Relaxed surfaces of La2Rh6B (Fm-3m)

Miller indices refer to the conventional cell with roughly a = 8.3 Å. A slab's termination, or an adsorbate's site, needn't be the most stable one. Unless it was free, the lattice is the bulk crystal's, which may come from another functional.

A (111) slab (2 B, 4 La and 12 Rh atoms), relaxed in RPBE:
18
Lattice="5.983 0 0 -2.9915 5.1815 0 0 0 23.0182" pbc="T T F"
La 2.992 1.727 7.616
Rh 0 1.755 7.961
Rh -1.471 4.304 7.961
Rh 1.471 4.304 7.961
B 0 0 9.14
Rh 1.572 0.908 10.309
Rh 4.411 0.908 10.309
Rh 2.992 3.366 10.309
La 0 3.454 10.343
La 0 0 12.675
Rh 2.992 0.088 12.709
Rh 1.572 2.547 12.709
Rh 4.411 2.547 12.709
B 0 3.454 13.878
Rh 0 1.699 15.057
Rh -1.52 4.332 15.057
Rh 1.52 4.332 15.057
La 2.992 1.727 15.402

A (111) slab with CO added as an adsorbate (2 B, 1 C, 4 La, 1 O and 12 Rh atoms), relaxed in RPBE with the first 9 atoms held:
20
Lattice="5.983 0 0 -2.9915 5.1815 0 0 0 23.0182" pbc="T T F"
La 2.992 1.727 6.366
Rh 0 1.755 6.711
Rh -1.471 4.304 6.711
Rh 1.471 4.304 6.711
B 0 0 7.89
Rh 1.572 0.908 9.059
Rh 4.411 0.908 9.059
Rh 2.992 3.366 9.059
La 0 3.454 9.093
La 0 0 11.37
Rh 2.991 0.09 11.52
Rh 1.574 2.545 11.519
Rh 4.408 2.545 11.519
B -0.002 3.453 12.639
Rh -0.001 1.602 13.794
Rh -1.604 4.379 13.794
Rh 1.602 4.379 13.794
La 2.99 1.726 14.211
C 2.99 5.181 15.231
O 2.987 5.179 16.436
